Relaxed structures: P-3m1 MgCl2(0001) on P-421m AgYTe2(100)

12 cells of MgCl2(0001) on 4 of AgYTe2(100), with [11-20] along [010]; the film is strained by −1.3% and −1.5% in the plane and +2.2% along its normal. The learned potential PET-MAD placed the film on the substrate, for up to three pairs of terminations. DFT then relaxed up to 6 Å on each side of the interface, with the rest of the substrate held and the rest of the film rigid, and the same atoms of each slab alone.

The interface (28 Ag, 96 Cl, 48 Mg, 56 Te and 28 Y atoms), relaxed in r2SCAN+rVV10:
256
Lattice="0 7.1244 0 -18.5349 0 0 0 0 64" pbc="T T F"
Te -15.013 2.335 7.734
Te -10.379 2.335 7.734
Te -5.745 2.335 7.734
Te -1.112 2.335 7.734
Y -17.342 3.375 9.327
Y -12.708 3.375 9.327
Y -8.074 3.375 9.327
Y -3.44 3.375 9.327
Ag -14.733 0.658 9.854
Ag -10.1 0.658 9.854
Ag -5.466 0.658 9.854
Ag -0.832 0.658 9.854
Te -15.023 5.102 10.669
Te -10.389 5.102 10.669
Te -5.755 5.102 10.669
Te -1.122 5.102 10.669
Te -17.239 1.523 11.627
Te -12.605 1.523 11.627
Te -7.971 1.523 11.627
Te -3.337 1.523 11.627
Ag -13.945 3.663 12.986
Ag -9.312 3.663 12.986
Ag -4.678 3.663 12.986
Ag -0.044 3.663 12.986
Y -14.875 7.074 12.984
Y -10.242 7.074 12.984
Y -5.608 7.074 12.984
Y -0.974 7.074 12.984
Te -17.211 5.682 14.413
Te -12.577 5.682 14.413
Te -7.944 5.682 14.413
Te -3.31 5.682 14.413
Te -15.225 2.12 15.091
Te -10.591 2.12 15.091
Te -5.958 2.12 15.091
Te -1.324 2.12 15.091
Ag -13.901 0 16.533
Ag -9.267 0 16.533
Ag -4.634 0 16.533
Ag 0 0 16.533
Y -17.598 3.562 16.533
Y -12.964 3.562 16.533
Y -8.33 3.562 16.533
Y -3.696 3.562 16.533
Te -15.225 5.004 17.975
Te -10.591 5.004 17.975
Te -5.958 5.004 17.975
Te -1.324 5.004 17.975
Te -17.211 1.442 18.653
Te -12.577 1.442 18.653
Te -7.944 1.442 18.653
Te -3.31 1.442 18.653
Y -14.838 0 20.095
Y -10.205 0 20.095
Y -5.571 0 20.095
Y -0.937 0 20.095
Ag -13.901 3.562 20.095
Ag -9.267 3.562 20.095
Ag -4.634 3.562 20.095
Ag 0 3.562 20.095
Te -17.211 5.682 21.537
Te -12.577 5.682 21.537
Te -7.944 5.682 21.537
Te -3.31 5.682 21.537
Te -15.225 2.12 22.215
Te -10.591 2.12 22.215
Te -5.958 2.12 22.215
Te -1.324 2.12 22.215
Ag -13.901 0 23.657
Ag -9.267 0 23.657
Ag -4.634 0 23.657
Ag 0 0 23.657
Y -17.598 3.562 23.657
Y -12.964 3.562 23.657
Y -8.33 3.562 23.657
Y -3.696 3.562 23.657
Te -15.225 5.004 25.099
Te -10.591 5.004 25.099
Te -5.958 5.004 25.099
Te -1.324 5.004 25.099
Te -17.211 1.442 25.777
Te -12.577 1.442 25.777
Te -7.944 1.442 25.777
Te -3.31 1.442 25.777
Y -14.86 0.048 27.192
Y -10.227 0.049 27.202
Y -5.598 0.05 27.201
Y -0.966 0.047 27.196
Ag -0.06 3.448 27.235
Ag -13.949 3.459 27.231
Ag -9.317 3.456 27.238
Ag -4.685 3.455 27.241
Te -17.229 5.588 28.524
Te -12.591 5.59 28.541
Te -3.337 5.593 28.549
Te -7.966 5.59 28.553
Te -15.046 2.016 29.524
Te -10.414 2.014 29.541
Te -5.781 2.017 29.542
Te -1.165 2.017 29.528
Ag -14.707 6.482 30.327
Ag -5.46 6.469 30.346
Ag -0.766 6.494 30.339
Ag -10.077 6.475 30.361
Y -17.362 3.745 30.828
Y -12.724 3.755 30.854
Y -8.091 3.752 30.868
Y -3.459 3.763 30.866
Te -15.041 4.816 32.419
Te -1.102 4.825 32.431
Te -10.394 4.807 32.464
Te -5.76 4.815 32.467
Cl -14.42 1.359 35.826
Cl -8.247 1.367 35.758
Cl -2.066 1.359 35.811
Cl -17.514 3.143 35.813
Cl -11.36 3.134 35.81
Cl -5.14 3.134 35.822
Cl -8.242 4.923 35.785
Cl -17.513 6.692 35.815
Cl -11.358 6.709 35.81
Cl -5.139 6.709 35.827
Cl -14.411 4.918 35.899
Cl -2.091 4.917 35.873
Mg -16.485 1.354 37.199
Mg -10.305 1.359 37.173
Mg -4.126 1.357 37.219
Mg -13.394 3.134 37.25
Mg -7.218 3.142 37.17
Mg -1.042 3.135 37.217
Mg -16.488 4.92 37.227
Mg -10.306 4.924 37.171
Mg -4.137 4.922 37.238
Mg -13.39 6.707 37.243
Mg -7.216 6.707 37.163
Mg -1.038 6.702 37.212
Cl -12.348 1.358 38.612
Cl -6.208 1.361 38.575
Cl -0.009 1.356 38.596
Cl -15.467 3.126 38.616
Cl -9.273 3.138 38.558
Cl -3.103 3.129 38.615
Cl -12.335 4.921 38.614
Cl -6.205 4.923 38.583
Cl -0.009 4.918 38.606
Cl -15.462 6.711 38.615
Cl -9.268 6.708 38.558
Cl -3.097 6.711 38.615
Cl -14.427 1.359 41.703
Cl -8.249 1.359 41.703
Cl -2.07 1.359 41.703
Cl -17.516 3.14 41.703
Cl -11.338 3.14 41.703
Cl -5.159 3.14 41.703
Cl -14.427 4.921 41.703
Cl -8.249 4.921 41.703
Cl -2.07 4.921 41.703
Cl -17.516 6.702 41.703
Cl -11.338 6.702 41.703
Cl -5.159 6.702 41.703
Mg -16.486 1.358 43.095
Mg -10.308 1.358 43.095
Mg -4.13 1.358 43.095
Mg -13.397 3.139 43.095
Mg -7.219 3.139 43.095
Mg -1.04 3.139 43.095
Mg -16.486 4.92 43.095
Mg -10.308 4.92 43.095
Mg -4.13 4.92 43.095
Mg -13.397 6.701 43.095
Mg -7.219 6.701 43.095
Mg -1.04 6.701 43.095
Cl -12.366 1.358 44.484
Cl -6.188 1.358 44.484
Cl -0.01 1.358 44.484
Cl -15.455 3.139 44.484
Cl -9.277 3.139 44.484
Cl -3.099 3.139 44.484
Cl -12.366 4.92 44.484
Cl -6.188 4.92 44.484
Cl -0.01 4.92 44.484
Cl -15.455 6.701 44.484
Cl -9.277 6.701 44.484
Cl -3.099 6.701 44.484
Cl -14.427 1.359 47.677
Cl -8.249 1.359 47.677
Cl -2.07 1.359 47.677
Cl -17.516 3.14 47.677
Cl -11.338 3.14 47.677
Cl -5.159 3.14 47.677
Cl -14.427 4.921 47.677
Cl -8.249 4.921 47.677
Cl -2.07 4.921 47.677
Cl -17.516 6.702 47.677
Cl -11.338 6.702 47.677
Cl -5.159 6.702 47.677
Mg -16.486 1.358 49.069
Mg -10.308 1.358 49.069
Mg -4.13 1.358 49.069
Mg -13.397 3.139 49.069
Mg -7.219 3.139 49.069
Mg -1.04 3.139 49.069
Mg -16.486 4.92 49.069
Mg -10.308 4.92 49.069
Mg -4.13 4.92 49.069
Mg -13.397 6.701 49.069
Mg -7.219 6.701 49.069
Mg -1.04 6.701 49.069
Cl -12.366 1.358 50.458
Cl -6.188 1.358 50.458
Cl -0.01 1.358 50.458
Cl -15.455 3.139 50.458
Cl -9.277 3.139 50.458
Cl -3.099 3.139 50.458
Cl -12.366 4.92 50.458
Cl -6.188 4.92 50.458
Cl -0.01 4.92 50.458
Cl -15.455 6.701 50.458
Cl -9.277 6.701 50.458
Cl -3.099 6.701 50.458
Cl -14.427 1.358 53.539
Cl -8.249 1.358 53.539
Cl -2.071 1.358 53.539
Cl -17.516 3.139 53.539
Cl -11.338 3.139 53.539
Cl -5.16 3.139 53.539
Cl -14.427 4.92 53.539
Cl -8.249 4.92 53.539
Cl -2.071 4.92 53.539
Cl -17.516 6.702 53.539
Cl -11.338 6.702 53.539
Cl -5.16 6.702 53.539
Mg -16.484 1.357 54.919
Mg -10.306 1.357 54.919
Mg -4.128 1.357 54.919
Mg -13.395 3.138 54.919
Mg -7.217 3.138 54.919
Mg -1.039 3.138 54.919
Mg -16.484 4.919 54.919
Mg -10.306 4.919 54.919
Mg -4.128 4.919 54.919
Mg -13.395 6.7 54.919
Mg -7.217 6.7 54.919
Mg -1.039 6.7 54.919
Cl -12.367 1.357 56.314
Cl -6.189 1.357 56.314
Cl -0.011 1.357 56.314
Cl -15.456 3.138 56.314
Cl -9.278 3.138 56.314
Cl -3.1 3.138 56.314
Cl -12.367 4.919 56.314
Cl -6.189 4.919 56.314
Cl -0.011 4.919 56.314
Cl -15.456 6.701 56.314
Cl -9.278 6.701 56.314
Cl -3.1 6.701 56.314

The strained slab of P-3m1 MgCl2(0001) alone (96 Cl and 48 Mg atoms), relaxed in r2SCAN+rVV10:
144
Lattice="0 7.1244 0 -18.5349 0 0 0 0 33.6" pbc="T T F"
Cl -14.439 1.357 6.559
Cl -8.261 1.357 6.559
Cl -2.083 1.357 6.559
Cl -17.529 3.138 6.559
Cl -11.35 3.138 6.559
Cl -5.172 3.138 6.559
Cl -14.439 4.919 6.559
Cl -8.261 4.919 6.559
Cl -2.083 4.919 6.559
Cl -17.529 6.7 6.559
Cl -11.35 6.7 6.559
Cl -5.172 6.7 6.559
Mg -16.5 1.359 7.952
Mg -10.321 1.359 7.952
Mg -4.143 1.359 7.952
Mg -13.41 3.14 7.952
Mg -7.232 3.14 7.952
Mg -1.054 3.14 7.952
Mg -16.5 4.921 7.952
Mg -10.321 4.921 7.952
Mg -4.143 4.921 7.952
Mg -13.41 6.702 7.952
Mg -7.232 6.702 7.952
Mg -1.054 6.702 7.952
Cl -12.379 1.358 9.336
Cl -6.201 1.358 9.336
Cl -0.022 1.358 9.336
Cl -15.468 3.139 9.336
Cl -9.29 3.139 9.336
Cl -3.112 3.139 9.336
Cl -12.379 4.921 9.336
Cl -6.201 4.921 9.336
Cl -0.022 4.921 9.336
Cl -15.468 6.702 9.336
Cl -9.29 6.702 9.336
Cl -3.112 6.702 9.336
Cl -14.432 1.357 12.431
Cl -8.254 1.357 12.431
Cl -2.076 1.357 12.431
Cl -17.521 3.138 12.431
Cl -11.343 3.138 12.431
Cl -5.165 3.138 12.431
Cl -14.432 4.92 12.431
Cl -8.254 4.92 12.431
Cl -2.076 4.92 12.431
Cl -17.521 6.701 12.431
Cl -11.343 6.701 12.431
Cl -5.165 6.701 12.431
Mg -16.491 1.357 13.822
Mg -10.313 1.357 13.822
Mg -4.135 1.357 13.822
Mg -13.402 3.138 13.822
Mg -7.224 3.138 13.822
Mg -1.046 3.138 13.822
Mg -16.491 4.919 13.822
Mg -10.313 4.919 13.822
Mg -4.135 4.919 13.822
Mg -13.402 6.7 13.822
Mg -7.224 6.7 13.822
Mg -1.046 6.7 13.822
Cl -12.372 1.356 15.211
Cl -6.193 1.356 15.211
Cl -0.015 1.356 15.211
Cl -15.461 3.137 15.211
Cl -9.283 3.137 15.211
Cl -3.104 3.137 15.211
Cl -12.372 4.919 15.211
Cl -6.193 4.919 15.211
Cl -0.015 4.919 15.211
Cl -15.461 6.7 15.211
Cl -9.283 6.7 15.211
Cl -3.104 6.7 15.211
Cl -14.432 1.357 18.405
Cl -8.254 1.357 18.405
Cl -2.076 1.357 18.405
Cl -17.521 3.138 18.405
Cl -11.343 3.138 18.405
Cl -5.165 3.138 18.405
Cl -14.432 4.92 18.405
Cl -8.254 4.92 18.405
Cl -2.076 4.92 18.405
Cl -17.521 6.701 18.405
Cl -11.343 6.701 18.405
Cl -5.165 6.701 18.405
Mg -16.491 1.357 19.796
Mg -10.313 1.357 19.796
Mg -4.135 1.357 19.796
Mg -13.402 3.138 19.796
Mg -7.224 3.138 19.796
Mg -1.046 3.138 19.796
Mg -16.491 4.919 19.796
Mg -10.313 4.919 19.796
Mg -4.135 4.919 19.796
Mg -13.402 6.7 19.796
Mg -7.224 6.7 19.796
Mg -1.046 6.7 19.796
Cl -12.372 1.356 21.185
Cl -6.193 1.356 21.185
Cl -0.015 1.356 21.185
Cl -15.461 3.137 21.185
Cl -9.283 3.137 21.185
Cl -3.104 3.137 21.185
Cl -12.372 4.919 21.185
Cl -6.193 4.919 21.185
Cl -0.015 4.919 21.185
Cl -15.461 6.7 21.185
Cl -9.283 6.7 21.185
Cl -3.104 6.7 21.185
Cl -14.432 1.357 24.267
Cl -8.254 1.357 24.267
Cl -2.076 1.357 24.267
Cl -17.522 3.138 24.267
Cl -11.343 3.138 24.267
Cl -5.165 3.138 24.267
Cl -14.432 4.919 24.267
Cl -8.254 4.919 24.267
Cl -2.076 4.919 24.267
Cl -17.522 6.7 24.267
Cl -11.343 6.7 24.267
Cl -5.165 6.7 24.267
Mg -16.49 1.356 25.647
Mg -10.312 1.356 25.647
Mg -4.133 1.356 25.647
Mg -13.401 3.137 25.647
Mg -7.222 3.137 25.647
Mg -1.044 3.137 25.647
Mg -16.49 4.918 25.647
Mg -10.312 4.918 25.647
Mg -4.133 4.918 25.647
Mg -13.401 6.699 25.647
Mg -7.222 6.699 25.647
Mg -1.044 6.699 25.647
Cl -12.373 1.356 27.041
Cl -6.194 1.356 27.041
Cl -0.016 1.356 27.041
Cl -15.462 3.137 27.041
Cl -9.284 3.137 27.041
Cl -3.105 3.137 27.041
Cl -12.373 4.918 27.041
Cl -6.194 4.918 27.041
Cl -0.016 4.918 27.041
Cl -15.462 6.699 27.041
Cl -9.284 6.699 27.041
Cl -3.105 6.699 27.041
